Relaxed structures: Im-3m Mo(110) on P4/nmm LaOCl(001)

12 cells of Mo(110) on 5 of LaOCl(001), with [001] along [120]; the film is strained by +2.9% and −3.0% in the plane and +0.1% along its normal. The learned potential PET-MAD placed the film on the substrate, for up to three pairs of terminations. DFT then relaxed up to 6 Å on each side of the interface, with the rest of the substrate held and the rest of the film rigid, and the same atoms of each slab alone.

The interface (Cl30La30Mo72O30), relaxed in r2SCAN+rVV10:
162
Lattice="4.0991 8.1982 0 -8.1982 4.0991 0 0 0 46.08" pbc="T T F"
Cl -6.151 4.102 7.012
Cl -2.051 4.102 7.012
Cl 2.048 4.102 7.012
Cl -2.051 8.201 7.012
Cl 2.048 8.201 7.012
La -4.096 2.049 8.425
La 0.003 2.049 8.425
La -4.096 6.148 8.425
La 0.003 6.148 8.425
La -4.096 10.247 8.425
O -2.045 2.05 9.636
O -8.193 4.1 9.639
O -4.094 4.1 9.639
O 0.005 4.1 9.639
O -6.144 6.149 9.636
O -2.045 6.149 9.636
O 2.054 6.149 9.636
O -4.094 8.199 9.639
O 0.005 8.199 9.639
O -2.045 10.248 9.636
La -6.146 4.101 10.847
La -2.047 4.101 10.847
La -6.146 8.2 10.847
La -2.047 8.2 10.847
La 2.052 8.2 10.847
Cl -4.099 2.05 12.2
Cl 0 2.05 12.2
Cl -4.099 6.149 12.2
Cl 0 6.149 12.2
Cl -4.099 10.248 12.2
Cl -6.149 4.099 14.002
Cl -2.05 4.099 14.002
Cl 2.05 4.099 14.002
Cl -2.05 8.198 14.002
Cl 2.05 8.198 14.002
La -4.099 2.05 15.333
La 0 2.05 15.333
La -4.099 6.149 15.333
La 0 6.149 15.333
La -4.099 10.248 15.333
O 0 0 16.546
O -2.05 2.05 16.546
O -4.099 4.099 16.546
O 0 4.099 16.546
O -6.149 6.149 16.546
O -2.05 6.149 16.546
O 2.05 6.149 16.546
O -4.099 8.198 16.546
O 0 8.198 16.546
O -2.05 10.248 16.546
La -6.149 4.099 17.758
La -2.05 4.099 17.758
La 2.05 4.099 17.758
La -2.05 8.198 17.758
La 2.05 8.198 17.758
Cl -4.099 2.05 19.089
Cl 0 2.05 19.089
Cl -4.099 6.149 19.089
Cl 0 6.149 19.089
Cl -4.099 10.248 19.089
Cl -6.149 4.099 20.891
Cl -2.05 4.099 20.891
Cl 2.05 4.099 20.891
Cl -2.05 8.198 20.891
Cl 2.05 8.198 20.891
La 0.003 2.056 22.216
La -4.121 6.162 22.228
La -0.005 6.157 22.216
La -4.095 10.252 22.232
La -0.014 10.253 22.216
O -2.053 2.056 23.381
O -4.13 4.108 23.424
O 0.005 4.097 23.404
O -2.081 6.167 23.41
O 2.066 6.153 23.416
O -0.014 8.214 23.415
O -8.186 4.118 23.452
O -6.157 6.157 23.5
O -4.107 8.205 23.47
O -2.069 10.249 23.482
La -2.069 4.115 24.613
La 2.051 8.211 24.628
La -6.153 4.097 24.686
La 2.036 4.118 24.664
La -2.052 8.197 24.671
Cl -0.007 6.132 25.72
Cl -3.971 2.032 25.872
Cl -0.205 2.176 26.001
Cl -4.082 6.086 25.999
Cl -4.173 10.331 25.986
Mo -0.121 6.049 28.233
Mo -0.062 0.936 28.339
Mo -4.221 2.901 28.293
Mo -1.479 3.284 28.326
Mo -5.517 5.336 28.325
Mo -2.798 5.645 28.26
Mo 2.635 6.392 28.271
Mo -2.833 10.757 28.279
Mo 1.279 3.635 28.398
Mo -4.195 8.048 28.387
Mo -1.484 8.402 28.405
Mo 1.279 8.751 28.365
Mo -6.235 3.966 30.432
Mo -3.5 4.31 30.428
Mo -0.796 4.659 30.431
Mo 1.939 5.006 30.437
Mo 0.603 7.376 30.439
Mo 3.328 7.719 30.426
Mo -3.52 9.44 30.45
Mo -2.146 1.921 30.458
Mo 0.603 2.25 30.473
Mo -4.87 6.7 30.466
Mo -2.129 7.03 30.458
Mo -0.793 9.792 30.476
Mo -0.093 0.893 32.672
Mo -4.194 2.949 32.672
Mo -1.464 3.289 32.67
Mo 1.273 3.634 32.672
Mo -5.554 5.327 32.673
Mo -2.821 5.671 32.67
Mo -0.093 6.016 32.67
Mo 2.637 6.366 32.672
Mo -4.195 8.07 32.667
Mo -1.462 8.409 32.674
Mo 1.276 8.746 32.67
Mo -2.829 10.806 32.673
Mo -2.143 1.921 34.89
Mo 0.59 2.262 34.89
Mo -6.242 3.97 34.89
Mo -3.509 4.312 34.89
Mo -0.777 4.654 34.89
Mo 1.956 4.995 34.89
Mo -4.876 6.703 34.89
Mo -2.143 7.045 34.89
Mo 0.59 7.386 34.89
Mo 3.322 7.728 34.89
Mo -3.509 9.436 34.89
Mo -0.777 9.777 34.89
Mo -0.094 0.896 37.126
Mo -4.193 2.946 37.126
Mo -1.461 3.287 37.126
Mo 1.272 3.629 37.126
Mo -5.56 5.337 37.126
Mo -2.827 5.678 37.126
Mo -0.094 6.02 37.126
Mo 2.639 6.362 37.126
Mo -4.193 8.07 37.126
Mo -1.461 8.411 37.126
Mo 1.272 8.753 37.126
Mo -2.827 10.802 37.126
Mo -2.146 1.924 39.232
Mo 0.587 2.266 39.232
Mo -6.245 3.974 39.232
Mo -3.512 4.315 39.232
Mo -0.779 4.657 39.232
Mo 1.953 4.999 39.232
Mo -4.878 6.707 39.232
Mo -2.146 7.048 39.232
Mo 0.587 7.39 39.232
Mo 3.32 7.731 39.232
Mo -3.512 9.439 39.232
Mo -0.779 9.781 39.232

The strained slab of Im-3m Mo(110) alone (Mo72), relaxed in r2SCAN+rVV10:
72
Lattice="4.0991 8.1982 0 -8.1982 4.0991 0 0 0 24" pbc="T T F"
Mo -0.141 0.934 6.557
Mo -4.24 2.984 6.557
Mo -1.508 3.325 6.557
Mo 1.225 3.667 6.557
Mo -5.607 5.375 6.557
Mo -2.874 5.716 6.557
Mo -0.141 6.058 6.557
Mo 2.591 6.4 6.557
Mo -4.24 8.108 6.557
Mo -1.508 8.449 6.557
Mo 1.225 8.791 6.557
Mo -2.874 10.84 6.557
Mo -2.191 1.959 8.657
Mo 0.542 2.3 8.657
Mo -6.29 4.008 8.657
Mo -3.557 4.35 8.657
Mo -0.824 4.691 8.657
Mo 1.909 5.033 8.657
Mo -4.923 6.741 8.657
Mo -2.19 7.083 8.657
Mo 0.542 7.424 8.657
Mo 3.275 7.766 8.657
Mo -3.557 9.474 8.657
Mo -0.824 9.815 8.657
Mo -0.141 0.934 10.885
Mo -4.241 2.984 10.885
Mo -1.508 3.325 10.885
Mo 1.225 3.667 10.885
Mo -5.607 5.375 10.885
Mo -2.874 5.716 10.885
Mo -0.142 6.058 10.885
Mo 2.591 6.399 10.885
Mo -4.241 8.107 10.885
Mo -1.508 8.449 10.885
Mo 1.225 8.791 10.885
Mo -2.874 10.84 10.885
Mo -2.191 1.959 13.101
Mo 0.542 2.3 13.101
Mo -6.29 4.008 13.101
Mo -3.557 4.35 13.101
Mo -0.824 4.691 13.101
Mo 1.909 5.033 13.101
Mo -4.923 6.741 13.101
Mo -2.19 7.083 13.101
Mo 0.542 7.424 13.101
Mo 3.275 7.766 13.101
Mo -3.557 9.474 13.101
Mo -0.824 9.815 13.101
Mo -0.142 0.934 15.337
Mo -4.241 2.984 15.337
Mo -1.508 3.325 15.337
Mo 1.225 3.667 15.337
Mo -5.607 5.375 15.337
Mo -2.874 5.716 15.337
Mo -0.141 6.058 15.337
Mo 2.591 6.4 15.337
Mo -4.241 8.108 15.337
Mo -1.508 8.449 15.337
Mo 1.225 8.791 15.337
Mo -2.874 10.84 15.337
Mo -2.193 1.962 17.442
Mo 0.54 2.304 17.442
Mo -6.292 4.012 17.442
Mo -3.559 4.353 17.442
Mo -0.827 4.695 17.442
Mo 1.906 5.037 17.442
Mo -4.926 6.745 17.442
Mo -2.193 7.086 17.442
Mo 0.54 7.428 17.442
Mo 3.272 7.769 17.442
Mo -3.559 9.477 17.442
Mo -0.827 9.819 17.442
